Relaxed structures from a DFT study of an O vacancy near the interface of amorphous SiO2 on monolayer MoS2

They can include metastable forms and reference structures, such as a clean host or a free molecule. Learned potentials proposed many of the starting structures, and made any amorphous part.

A periodic cell (H8Mo16O85S32Si41, charge +2), relaxed in HSE06+D3(BJ):
182
Lattice="12.6898 0 0 0 10.9897 0 0 0 22.2049" pbc="T T T"
S 6.247 5.144 2.049
S 4.647 7.9 2.037
S 7.833 7.91 2.042
S 6.238 10.655 2.041
S 1.452 2.395 2.103
S 4.638 2.408 2.054
S 7.849 2.403 2.087
S 3.051 5.139 2.058
S 9.439 5.142 2.089
S 12.563 5.134 2.093
S 1.479 7.912 2.055
S 11.001 7.923 2.054
S 3.05 10.661 2.055
S 9.417 10.682 2.086
S 12.581 10.683 2.101
S 11.007 2.408 2.186
Mo 3.066 1.494 3.61
Mo 6.224 1.495 3.585
Mo 1.481 4.237 3.622
Mo 4.652 4.239 3.591
Mo 7.824 4.25 3.608
Mo 3.064 6.979 3.581
Mo 6.244 6.984 3.57
Mo 9.412 6.998 3.589
Mo 12.589 6.993 3.588
Mo 1.481 9.736 3.608
Mo 4.646 9.738 3.575
Mo 7.822 9.736 3.591
Mo 10.996 9.744 3.618
Mo 9.394 1.482 3.672
Mo 12.608 1.479 3.693
Mo 10.999 4.264 3.684
S 4.654 2.413 5.134
S 7.766 2.421 5.138
S 3.079 5.162 5.136
S 6.23 5.17 5.128
S 1.49 7.896 5.129
S 4.656 7.891 5.091
S 7.815 7.899 5.111
S 11.007 7.899 5.111
S 3.074 10.647 5.129
S 6.223 10.655 5.098
S 1.524 2.418 5.183
S 9.375 5.202 5.155
S 12.618 5.198 5.156
S 9.387 10.621 5.157
S 12.595 10.606 5.181
S 11.002 2.397 5.256
H 8.536 2.244 7.205
H 4.522 8.776 7.214
Si 10.733 2.625 7.56
O 11.024 4.187 7.599
O 9.843 8.902 7.618
O 4.582 9.652 7.604
O 7.31 9.563 7.732
O 9.267 2.068 7.812
H 10.468 8.182 7.791
H 12.454 6.944 7.883
O 11.533 6.778 8.093
Si 5.922 10.076 8.381
O 5.834 0.705 8.541
O 11.709 1.917 8.614
Si 8.595 9.078 8.607
Si 11.127 5.345 8.739
O 3.56 2.015 9.132
O 5.927 3.224 9.293
O 9.648 5.462 9.326
O 1.211 0.935 9.352
Si 5.159 1.836 9.443
O 6.966 5.551 9.464
O 8.347 7.73 9.455
O 8.818 10.261 9.675
Si 12.325 1.003 9.802
O 12.276 4.867 9.755
O 5.954 9.385 9.841
Si 8.353 6.218 9.945
Si 2.234 2.007 10.001
O 4.348 5.199 9.96
O 11.369 10.722 10.02
Si 5.84 4.614 10.124
O 1.93 6.028 10.233
O 1.657 3.436 10.378
O 3.983 7.709 10.415
Si 0.905 4.855 10.668
Si 9.871 10.862 10.696
Si 3.441 6.247 10.781
O 9.569 1.459 10.876
Si 4.827 8.97 10.891
O 5.125 1.472 11.031
O 3.77 10.208 10.964
O 12.608 1.506 11.371
O 8.427 6.008 11.547
O 2.556 1.336 11.641
O 6.008 4.48 11.718
Si 4.106 0.528 11.816
O 10.937 6.145 11.943
O 9.772 3.734 12.092
O 9.751 10.148 12.146
O 1.133 10.164 12.059
Si 9.064 2.292 12.179
O 7.46 2.463 12.184
O 0.543 5.087 12.231
Si 1.013 0.755 12.295
O 5.578 8.827 12.314
Si 9.617 5.321 12.393
O 3.479 6.066 12.391
O 0.241 7.736 12.489
Si 12.288 6.293 12.816
Si 6.463 3.505 12.91
Si 1.108 8.919 13.126
O 4.72 0.113 13.229
O 7.382 10.574 13.28
O 2.608 8.359 13.373
Si 5.905 9.958 13.443
O 9.388 1.354 13.465
Si 8.992 10.762 13.466
O 5.17 2.844 13.627
O 0.899 1.101 13.835
Si 3.167 6.874 13.763
O 9.476 5.476 13.972
O 7.251 4.264 14.1
O 11.9 6.26 14.383
O 0.483 9.565 14.471
O 2.006 6.144 14.635
O 4.514 6.988 14.651
O 9.53 10.074 14.793
O 5.763 9.305 14.884
O 3.275 3.992 14.998
Si 0.758 0.043 15.106
Si 4.585 3.09 15.13
Si 10.427 6.166 15.071
O 9.672 7.548 15.395
Si 7.242 4.019 15.712
Si 2.228 4.969 15.738
Si 5.107 8.064 15.699
O 2.176 0.022 15.84
O 4.216 1.667 15.764
O 12.28 0.536 16.049
Si 9.549 9.027 16.015
O 8.005 2.628 16.06
O 5.669 3.849 16.066
O 0.941 4.074 16.166
O 10.547 5.257 16.391
O 7.951 5.174 16.598
O 3.921 8.675 16.605
Si 3.11 1.001 16.724
O 6.267 7.496 16.683
O 10.894 9.19 16.881
O 8.187 9.258 16.879
O 10.021 1.29 17.044
O 2.828 5.605 17.1
Si 11.563 1.052 17.411
O 2.203 2.123 17.425
Si 8.771 2.22 17.44
Si 9.345 5.052 17.466
Si 0.989 3.195 17.554
Si 7.006 8.513 17.736
O 3.877 0.107 17.807
O 12.3 2.425 17.842
Si 4.144 9.515 17.981
O 9.347 3.581 18.12
H 7.215 0.802 18.256
O 5.755 9.409 18.315
Si 11.506 9.326 18.378
O 7.78 1.533 18.506
O 0.323 8.739 18.476
O 9.549 6.157 18.599
O 11.648 10.935 18.595
Si 2.449 5.417 18.684
O 1.37 4.197 18.757
O 7.768 7.923 19.023
O 3.04 8.971 19.02
H 4.4 4.474 19.243
O 1.757 6.721 19.293
O 10.432 8.573 19.335
Si 1.592 8.317 19.408
O 3.785 5.141 19.546
Si 9.258 7.462 19.508
O 1.181 8.776 20.901
O 9.236 7.124 21.085
H 8.556 6.527 21.394
H 1.746 8.534 21.635

A periodic cell (H8Mo16O85S32Si41, charge +1, net moment 1 μB), relaxed in HSE06+D3(BJ):
182
Lattice="12.6898 0 0 0 10.9897 0 0 0 22.2049" pbc="T T T"
S 1.519 2.527 1.741
S 4.692 2.529 1.738
S 7.865 2.529 1.739
S 11.042 2.527 1.738
S 3.109 5.269 1.738
S 6.285 5.27 1.739
S 9.449 5.27 1.742
S 12.626 5.271 1.733
S 4.696 8.02 1.738
S 7.866 8.025 1.733
S 11.039 8.028 1.726
S 3.106 10.775 1.735
S 6.278 10.771 1.732
S 9.453 10.768 1.73
S 12.626 10.775 1.737
S 1.531 8.022 1.752
Mo 3.107 1.613 3.276
Mo 6.278 1.611 3.272
Mo 9.452 1.607 3.268
Mo 12.626 1.61 3.28
Mo 1.523 4.358 3.276
Mo 4.696 4.358 3.277
Mo 7.868 4.359 3.281
Mo 11.039 4.363 3.273
Mo 3.11 7.097 3.275
Mo 6.29 7.103 3.27
Mo 9.455 7.11 3.266
Mo 12.623 7.107 3.262
Mo 1.522 9.862 3.276
Mo 4.692 9.859 3.271
Mo 7.868 9.854 3.269
Mo 11.04 9.857 3.27
S 1.522 2.528 4.817
S 4.694 2.525 4.814
S 7.865 2.522 4.81
S 11.034 2.527 4.796
S 3.108 5.27 4.815
S 6.283 5.276 4.814
S 9.454 5.284 4.811
S 12.626 5.283 4.805
S 1.518 8.021 4.806
S 4.699 8.014 4.791
S 7.872 8.021 4.805
S 11.044 8.023 4.792
S 3.106 10.775 4.809
S 6.282 10.773 4.798
S 9.451 10.767 4.806
S 12.622 10.769 4.817
H 4.675 8.908 6.866
H 8.957 2.013 7.021
H 12.126 6.667 7.209
O 4.656 9.692 7.425
O 11.171 4.064 7.617
O 9.883 8.987 7.584
H 10.47 8.22 7.674
O 7.352 9.662 7.744
O 9.486 1.94 7.82
Si 11.028 2.449 7.809
O 11.455 6.688 7.896
Si 5.911 10.069 8.345
O 5.757 0.674 8.645
Si 8.626 9.072 8.571
Si 11.151 5.287 8.668
O 8.32 7.637 9.247
O 3.502 1.978 9.315
O 9.676 5.396 9.306
O 11.548 2.212 9.362
O 5.888 3.174 9.435
O 6.958 5.467 9.501
O 1.104 0.942 9.637
Si 5.114 1.793 9.573
O 12.294 5.018 9.785
O 5.864 9.277 9.757
O 8.847 10.094 9.8
Si 8.367 6.17 9.86
Si 12.256 1.071 10.213
Si 2.181 2.001 10.19
O 4.362 5.153 10.156
Si 5.86 4.571 10.252
O 11.347 10.741 10.295
O 1.955 6.015 10.393
O 1.596 3.431 10.543
O 3.986 7.661 10.631
Si 0.865 4.881 10.75
Si 9.804 10.794 10.846
Si 4.85 8.952 10.938
O 9.382 1.365 11.02
Si 3.449 6.197 10.97
O 3.788 10.184 11.059
O 5.133 1.429 11.163
O 8.432 6.067 11.479
O 2.575 1.315 11.832
O 12.614 1.467 11.785
Si 4.112 0.487 11.941
O 6.088 4.458 11.85
O 10.903 6.128 11.999
O 9.642 3.727 12.158
Si 8.99 2.257 12.312
O 0.49 5.08 12.323
O 5.699 8.876 12.315
O 1.19 10.128 12.289
O 9.692 10.095 12.309
O 7.387 2.371 12.42
Si 9.545 5.339 12.384
Si 1.099 0.712 12.573
O 3.463 5.989 12.584
O 0.206 7.718 12.666
Si 12.225 6.269 12.906
Si 6.407 3.464 13.071
Si 1.107 8.864 13.321
O 4.711 0.052 13.357
Si 5.933 9.931 13.529
O 7.379 10.62 13.47
O 9.419 1.353 13.601
O 2.601 8.287 13.562
Si 8.993 10.766 13.621
O 5.062 2.837 13.735
Si 3.139 6.798 13.948
O 9.315 5.565 13.951
O 1.102 1.014 14.13
O 7.166 4.181 14.308
O 11.785 6.191 14.46
O 0.487 9.496 14.679
O 1.958 6.107 14.829
O 4.487 6.907 14.842
O 5.798 9.189 14.927
O 9.527 10.064 14.946
Si 10.291 6.121 15.101
Si 4.482 3 15.25
O 3.22 3.97 15.178
Si 0.757 10.944 15.352
O 9.599 7.507 15.533
O 4.033 1.561 15.8
Si 5.127 8.022 15.818
Si 7.147 3.888 15.904
Si 2.18 4.936 15.934
Si 9.53 8.993 16.143
O 12.203 0.514 16.16
O 5.582 3.648 16.247
O 7.961 2.525 16.255
O 2.059 10.876 16.273
O 0.903 4.029 16.369
O 10.377 5.122 16.361
O 3.975 8.715 16.71
O 7.812 5.066 16.793
O 6.276 7.468 16.824
Si 3.071 0.953 16.94
O 10.892 9.13 16.984
O 8.184 9.242 17.03
O 9.992 1.218 17.267
O 2.779 5.571 17.299
Si 9.273 4.979 17.541
Si 11.548 0.988 17.568
O 2.231 2.127 17.649
Si 8.744 2.158 17.638
Si 0.971 3.154 17.757
Si 7.019 8.472 17.886
O 3.967 0.122 17.98
O 12.301 2.346 18.021
Si 4.181 9.511 18.113
O 9.331 3.54 18.261
H 7.21 0.756 18.527
O 0.347 8.638 18.493
Si 11.532 9.242 18.468
O 5.779 9.364 18.485
O 9.575 6.128 18.604
O 7.764 1.507 18.737
O 11.688 10.844 18.718
Si 2.418 5.375 18.888
O 1.312 4.177 18.957
O 3.04 8.95 19.099
O 7.797 7.864 19.155
O 10.466 8.498 19.437
H 4.278 4.288 19.508
O 1.785 6.704 19.51
Si 1.592 8.303 19.498
Si 9.297 7.38 19.589
O 3.75 5.052 19.737
O 1.112 8.88 20.918
O 9.332 6.966 21.139
H 8.778 6.252 21.451
H 1.489 8.554 21.74

A periodic cell (H8Mo16O85S32Si41), relaxed in HSE06+D3(BJ):
182
Lattice="12.6898 0 0 0 10.9897 0 0 0 22.2049" pbc="T T T"
S 0.861 0.196 1.53
S 4.034 0.203 1.531
S 7.204 0.199 1.529
S 10.382 0.193 1.53
S 5.621 2.945 1.532
S 8.794 2.943 1.524
S 11.968 2.949 1.516
S 2.45 2.951 1.529
S 0.868 5.702 1.526
S 4.034 5.689 1.532
S 7.201 5.681 1.534
S 10.384 5.697 1.525
S 5.62 8.442 1.528
S 8.799 8.449 1.524
S 11.957 8.441 1.54
S 2.459 8.442 1.56
Mo 0.863 2.032 3.06
Mo 4.036 2.032 3.067
Mo 7.209 2.03 3.067
Mo 10.382 2.033 3.058
Mo 2.448 4.78 3.07
Mo 5.618 4.773 3.071
Mo 8.8 4.774 3.061
Mo 11.968 4.785 3.053
Mo 0.857 7.526 3.073
Mo 4.042 7.516 3.071
Mo 7.216 7.523 3.052
Mo 10.375 7.525 3.067
Mo 2.451 10.283 3.073
Mo 5.62 10.277 3.067
Mo 8.788 10.27 3.065
Mo 11.969 10.272 3.073
S 0.866 0.205 4.605
S 4.036 0.209 4.606
S 7.205 0.2 4.606
S 10.369 0.199 4.592
S 2.444 2.945 4.604
S 5.622 2.943 4.608
S 8.8 2.946 4.601
S 11.97 2.965 4.573
S 0.855 5.693 4.605
S 4.035 5.689 4.61
S 7.214 5.693 4.597
S 10.38 5.689 4.596
S 2.45 8.443 4.606
S 5.637 8.431 4.584
S 8.786 8.436 4.596
S 11.96 8.44 4.611
H 4.849 8.727 6.79
H 10.992 0.978 6.913
O 11.854 1.359 7.096
O 4.542 9.439 7.355
H 12.027 6.752 7.458
O 11.288 3.93 7.716
H 10.173 8.211 7.69
O 9.585 8.981 7.668
O 11.164 6.605 7.849
O 7.118 9.752 7.992
Si 12.05 2.556 8.162
Si 5.582 10.024 8.44
O 5.179 0.587 8.646
Si 10.95 5.208 8.669
Si 8.352 8.965 8.703
O 2.992 2.104 8.82
O 9.406 5.229 9.145
O 7.972 7.445 9.117
Si 1.439 2.296 9.231
O 5.423 3.047 9.403
Si 4.456 1.767 9.463
O 6.696 5.218 9.453
O 11.365 2.14 9.612
O 0.897 0.836 9.811
Si 8.087 5.979 9.751
O 12.019 5.098 9.87
O 5.472 9.279 9.863
O 8.704 9.732 10.076
O 4.113 5.116 10.249
Si 5.555 4.406 10.256
O 1.313 3.399 10.448
O 11.151 10.646 10.438
Si 12.094 0.964 10.467
O 1.684 5.979 10.488
O 3.686 7.595 10.724
Si 0.611 4.814 10.798
O 4.316 1.474 11.048
Si 9.64 10.595 11.029
O 9.065 1.13 11.128
Si 3.177 6.13 11.067
Si 4.503 8.905 11.074
O 3.411 10.067 11.321
O 8.178 5.932 11.367
O 5.878 4.251 11.843
O 12.378 1.376 12.013
O 10.588 5.868 12.037
Si 3.692 0.452 12.123
O 9.17 3.553 12.212
Si 8.606 2.045 12.383
O 0.222 4.945 12.378
Si 9.174 5.175 12.376
O 5.442 8.719 12.383
O 6.986 2.061 12.453
O 0.726 10.004 12.533
O 9.638 9.968 12.528
O 2.32 1.085 12.678
O 3.167 5.887 12.677
O 12.497 7.552 12.788
Si 0.798 0.599 12.893
Si 11.889 6.07 12.963
Si 6.061 3.23 13.07
O 4.741 0.06 13.299
Si 0.686 8.703 13.482
Si 5.738 9.797 13.558
O 7.26 10.293 13.578
O 9.085 1.233 13.717
O 4.657 2.728 13.71
O 2.196 8.136 13.691
Si 8.827 10.611 13.785
O 8.872 5.516 13.915
Si 2.779 6.664 14.041
O 6.858 3.866 14.338
O 0.409 0.813 14.434
O 11.393 5.947 14.501
O 1.605 5.933 14.91
O 4.128 6.783 14.934
O 0.073 9.212 14.905
O 5.454 9.089 14.969
Si 9.878 5.975 15.089
Si 4.063 2.786 15.22
O 2.807 3.763 15.224
O 9.351 9.994 15.162
O 9.281 7.398 15.554
Si 0.272 10.673 15.58
O 3.586 1.341 15.748
Si 6.754 3.626 15.937
Si 4.787 7.926 15.858
Si 1.8 4.742 15.994
O 5.185 3.373 16.237
O 9.892 4.939 16.326
Si 9.226 8.836 16.272
O 7.591 2.306 16.394
O 1.637 10.665 16.432
O 11.758 0.144 16.505
O 0.504 3.872 16.472
O 7.345 4.859 16.813
O 3.634 8.616 16.757
O 5.919 7.365 16.889
Si 2.677 0.785 16.959
O 7.844 9.097 17.102
O 10.502 8.854 17.243
O 2.441 5.357 17.354
Si 8.819 4.849 17.532
O 9.604 1.075 17.563
O 1.887 1.988 17.686
Si 11.152 0.773 17.85
Si 8.349 2.038 17.812
Si 0.608 2.98 17.848
O 3.625 0.022 18.014
Si 6.657 8.365 17.95
O 11.976 2.127 18.196
Si 3.835 9.412 18.152
O 8.923 3.462 18.349
O 9.131 6.072 18.509
O 5.428 9.276 18.543
H 6.759 0.726 18.726
O 12.65 8.467 18.723
Si 11.131 9.031 18.717
O 7.337 1.462 18.929
Si 2.092 5.189 18.942
O 0.965 4.009 19.045
O 11.223 10.634 19.02
O 2.704 8.836 19.147
O 7.393 7.768 19.256
H 3.94 4.076 19.528
O 1.51 6.546 19.552
Si 1.295 8.142 19.598
Si 8.862 7.179 19.654
O 10.089 8.248 19.692
O 3.425 4.84 19.787
O 8.806 6.551 21.131
O 0.929 8.673 21.071
H 8.012 6.101 21.423
H 1.618 8.652 21.742

A periodic cell (H16Mo32O171S64Si82, charge +2), relaxed in HSE06+D3(BJ):
365
Lattice="12.6898 10.9897 0 -12.6898 10.9897 0 0 0 22.2049" pbc="T T T"
S 4.762 8.022 1.85
S -3.156 10.767 1.828
S 0.014 10.766 1.816
S 3.193 10.774 1.824
S -4.756 13.529 1.823
S -1.57 13.536 1.781
S 1.617 13.538 1.795
S 4.803 13.535 1.849
S -6.348 16.267 1.844
S -3.172 16.301 1.811
S 0.035 16.307 1.803
S 3.219 16.287 1.84
S 3.153 5.255 1.904
S -7.895 8.04 1.877
S -4.72 8.021 1.884
S -1.568 8.005 1.884
S 1.592 8.005 1.881
S 7.946 8.064 1.856
S -9.51 10.799 1.911
S -6.333 10.78 1.861
S 6.376 10.788 1.873
S 9.543 10.821 1.947
S -7.939 13.523 1.889
S 6.406 16.27 1.894
S -1.566 19.074 1.864
S 1.625 19.055 1.889
S 1.57 2.524 1.984
S -0.013 5.244 1.978
S -3.11 5.255 1.974
S 7.992 13.523 1.955
S 0.021 21.816 1.966
S -1.555 2.536 2.081
Mo -3.149 12.621 3.34
Mo 0.022 12.622 3.324
Mo 3.187 12.617 3.35
Mo -1.565 15.378 3.315
Mo 1.61 15.364 3.346
Mo 4.778 4.368 3.417
Mo -6.311 7.119 3.418
Mo 0.018 7.121 3.445
Mo 3.186 7.107 3.408
Mo 6.367 7.11 3.374
Mo -7.906 9.872 3.419
Mo -4.733 9.872 3.393
Mo -1.566 9.875 3.378
Mo 1.602 9.875 3.369
Mo 4.766 9.867 3.381
Mo 7.94 9.861 3.435
Mo -6.318 12.619 3.392
Mo 6.344 12.609 3.423
Mo -4.738 15.361 3.362
Mo 4.781 15.36 3.397
Mo -3.157 18.115 3.373
Mo 0.021 18.112 3.375
Mo 3.201 18.099 3.399
Mo -4.737 4.377 3.479
Mo 1.604 4.366 3.499
Mo -3.15 7.128 3.45
Mo -11.076 9.866 3.46
Mo 11.121 9.87 3.466
Mo -9.488 12.613 3.47
Mo 0.045 1.602 3.578
Mo -1.567 4.385 3.583
Mo 9.517 12.592 3.551
S -1.555 13.564 4.829
S -7.908 8.022 4.932
S 4.789 8.021 4.897
S 7.941 7.999 4.927
S 1.619 8.071 4.942
S -6.305 10.799 4.928
S -3.146 10.816 4.901
S 0.022 10.816 4.893
S 3.174 10.804 4.898
S 6.323 10.771 4.941
S -4.709 13.536 4.904
S 1.596 13.53 4.87
S 4.733 13.525 4.929
S -6.3 16.276 4.921
S -3.141 16.266 4.883
S 0.013 16.259 4.88
S 3.175 16.257 4.918
S -1.567 18.987 4.924
S 1.608 18.984 4.946
S -3.196 5.342 5.035
S 0.055 5.342 5.042
S 3.224 5.304 4.98
S -4.744 8.065 4.957
S -1.557 8.081 4.953
S 9.505 10.722 5.018
S -9.473 10.771 4.984
S -7.867 13.535 4.965
S 7.868 13.529 5
S 6.334 16.288 4.97
S 0.035 21.701 5.043
S 1.666 2.543 5.057
S -1.571 2.499 5.157
H -8.002 8.905 7.043
H 4.472 8.673 7.055
H 8.602 13.213 7.051
H -0.786 17.642 7.238
O -1.705 12.289 7.361
Si -1.91 2.631 7.47
O -1.652 4.201 7.544
O 4.389 9.531 7.477
O -8.015 9.723 7.549
O 9.578 8.915 7.583
H -2.557 19.11 7.649
O -2.801 9.056 7.71
H -1.746 11.393 7.701
O 9.322 13.023 7.669
H -2.214 8.29 7.774
O 7.067 9.629 7.825
O -1.737 14.897 7.794
O -1.59 17.581 7.758
O -5.321 9.74 7.884
O 0.597 13.633 7.941
H -0.325 6.96 8.135
O -1.26 6.759 8.206
Si -1.025 13.501 8.177
Si 5.606 10.058 8.387
Si -6.772 10.101 8.49
O 5.371 11.651 8.536
O -0.975 1.938 8.58
Si 8.37 9.075 8.627
Si -4.091 9.035 8.676
Si -1.778 16.252 8.684
Si -1.67 5.287 8.759
O -6.929 11.689 8.796
O 3.131 13.08 8.768
O -4.486 7.538 9.132
Si 1.594 13.295 9.187
O -3.183 5.299 9.276
O -9.222 12.988 9.295
O 5.551 14.125 9.275
O -3.244 16.397 9.332
O -5.878 5.352 9.424
O 8.139 7.693 9.428
O -11.552 11.868 9.411
Si 4.624 12.811 9.365
O -6.872 14.199 9.549
O -5.946 16.547 9.595
Si -7.636 12.813 9.668
O -0.549 16.172 9.727
Si -0.455 0.975 9.779
O -0.585 4.774 9.832
Si -4.501 6.092 9.806
O 5.578 9.37 9.843
O 8.676 10.18 9.764
O 0.982 11.911 9.832
O -1.221 13.261 9.781
O -6.826 9.282 9.887
O 11.228 10.731 9.911
O -3.821 9.892 10.005
Si -4.511 17.185 9.966
Si 2.117 1.954 10.119
O 4.215 16.174 10.115
O 4.165 5.141 10.169
Si 5.659 15.471 10.152
O 1.45 14.494 10.287
Si -7.011 15.607 10.337
O 1.725 5.948 10.357
O 1.827 17.093 10.361
O 1.488 3.359 10.506
O 3.698 7.668 10.545
O -8.762 7.668 10.647
O -1.421 10.783 10.597
Si -0.457 12.084 10.588
Si 0.75 15.911 10.639
Si 9.782 10.829 10.693
Si 0.71 4.768 10.78
Si 3.221 6.199 10.934
O 9.412 12.402 10.908
O 4.518 12.507 10.948
Si -7.909 8.946 11.011
Si 4.552 8.945 10.988
Si 3.321 17.207 10.952
O -8.98 10.177 11.065
Si -2.98 10.73 11.06
O -3.558 12.249 11.122
O 3.503 10.139 11.255
O -7.73 12.461 11.256
O -0.233 1.405 11.387
O -4.431 6.053 11.422
O -4.415 17.001 11.574
O 5.954 15.307 11.735
O -10.302 12.241 11.752
O -6.817 15.499 11.938
O -1.955 6.048 11.98
Si -8.743 11.465 11.976
Si 3.882 11.507 12.037
O -1.937 17.035 12.004
O -0.095 12.525 12.097
O -3.287 3.702 12.151
O 9.863 10.127 12.158
Si 8.834 13.18 12.219
O -3.207 14.649 12.172
O 0.387 16.051 12.227
O 0.984 21.064 12.172
O 0.317 4.991 12.339
O 5.473 8.676 12.295
O 7.215 13.183 12.254
Si -3.352 5.316 12.364
O -7.142 8.882 12.433
Si -11.86 11.658 12.357
Si -3.902 13.209 12.38
Si -3.278 16.251 12.434
O 3.238 5.997 12.542
O -3.166 10.065 12.528
O 0.896 10.132 12.493
O -5.498 13.394 12.464
O 2.545 12.175 12.634
O 3.323 16.977 12.561
O 0.003 18.679 12.629
O 0.052 7.635 12.693
Si -0.641 6.197 12.912
Si 1.03 11.701 12.912
Si 6.235 14.279 12.937
Si -0.584 17.189 12.862
Si -6.444 14.5 13.142
O 7.473 10.256 13.213
O 4.973 11.082 13.156
Si 0.904 19.834 13.26
Si 0.893 8.809 13.411
Si 5.94 9.802 13.374
O -8.191 11.047 13.414
Si 9.019 10.641 13.469
O 9.261 12.258 13.494
O 2.382 19.237 13.548
O 2.42 8.28 13.59
O 4.866 13.718 13.599
Si -6.967 9.942 13.655
O -5.513 10.619 13.65
O -3.496 12.357 13.71
Si -3.894 10.778 13.801
O -7.756 13.861 13.846
O 0.675 1.055 13.887
O -3.615 5.591 13.915
Si 2.981 6.798 13.927
Si 2.945 17.749 13.931
O -3.444 16.445 14.014
O 7.027 14.949 14.187
O -5.643 15.217 14.35
O -0.969 17.081 14.431
O -1.123 6.117 14.452
O 0.692 11.871 14.465
O 0.289 20.531 14.589
O 1.822 6.077 14.817
O 4.365 6.885 14.762
O 5.754 9.163 14.829
O 0.281 9.267 14.847
O 9.549 9.99 14.826
O 1.783 17.005 14.791
O 4.276 17.88 14.848
O -7.181 9.209 15.048
Si -2.628 6.118 15.075
O -3.354 10.125 15.15
Si 4.248 13.828 15.101
O 3.019 14.843 15.076
Si -2.441 17.044 15.116
Si -12.129 11.024 15.188
O 3.067 3.928 15.28
Si -8.295 14.046 15.37
O -3.283 7.531 15.483
O -3.111 18.454 15.503
Si 0.491 10.706 15.567
O 3.743 12.394 15.633
Si 5.041 8.012 15.705
Si 6.937 14.698 15.789
Si -7.825 7.977 15.881
O -10.708 11.026 15.921
Si 1.994 15.797 15.866
Si 2.023 4.946 15.956
O -8.63 12.606 15.992
Si -5.636 14.958 15.952
O -0.584 0.565 16.145
Si 9.47 8.964 16.069
O 5.374 14.429 16.106
Si -3.379 8.946 16.244
O 7.776 13.367 16.197
O -2.58 5.117 16.334
O -4.862 13.575 16.321
O -7.208 14.786 16.317
O 0.716 14.898 16.334
O 0.723 4.069 16.382
O 1.841 10.684 16.438
O -0.752 11.141 16.447
O -2.344 16.101 16.419
O 3.887 8.707 16.595
O -5.15 4.927 16.676
O 6.175 7.439 16.721
O -9.009 8.601 16.787
O -4.915 16.121 16.818
O -6.676 7.418 16.888
O 8.089 9.214 16.905
Si 2.887 11.831 16.882
Si -9.794 11.945 16.884
O -1.9 20.13 16.97
O -4.757 9.16 17.088
O -2.083 8.956 17.188
O 9.85 12.168 17.237
O 2.617 16.418 17.23
O 2.61 5.608 17.311
O -2.903 12.185 17.404
Si -3.715 4.918 17.474
Si 11.412 11.995 17.544
O 1.995 2.083 17.592
O 2.094 13.036 17.596
Si 8.56 13.058 17.589
Si -3.467 15.994 17.584
Si 0.79 3.165 17.748
Si -4.106 13.195 17.718
Si 0.806 14.021 17.724
Si 6.917 8.453 17.77
Si -1.376 11.837 17.753
Si -5.936 8.431 17.945
O 3.888 11.086 17.9
O -0.59 2.391 18.018
Si 4.066 9.477 18.012
O -9.099 11.01 17.982
O -0.518 13.175 18.069
O -3.605 3.483 18.2
Si -8.782 9.439 18.162
O -3.464 14.562 18.321
O 5.667 9.324 18.389
H 6.963 11.706 18.441
O -3.499 6.086 18.54
O -7.174 9.353 18.504
O 0.189 19.607 18.545
Si -1.291 20.253 18.463
H -5.66 11.84 18.628
O 0.112 8.619 18.663
Si -1.431 9.13 18.659
O 11.589 10.865 18.692
O 7.606 12.371 18.689
O -3.15 17.136 18.651
O -5.139 12.62 18.815
Si 2.245 16.255 18.817
Si 2.271 5.378 18.897
O 1.143 15.057 18.916
O 1.184 4.159 18.959
O 7.686 7.85 19.048
O 2.892 8.908 18.969
O -1.377 10.737 18.955
O -5.179 7.851 19.245
O -9.839 8.866 19.229
H 4.205 4.369 19.404
H 4.138 15.227 19.405
O 1.592 17.583 19.419
O -2.381 19.556 19.44
O 1.635 6.694 19.547
Si 1.471 8.3 19.515
Si 1.4 19.174 19.544
Si -3.705 7.257 19.638
O -2.46 8.308 19.619
Si -3.522 18.411 19.573
O 3.618 5.052 19.725
O 3.582 15.958 19.674
O 1.163 8.902 20.978
O 0.895 19.62 21.005
O -3.739 6.698 21.149
O -3.563 18.048 21.14
H -4.479 6.146 21.4
H -4.144 17.346 21.43
H 1.683 8.617 21.73
H 1.395 19.384 21.79
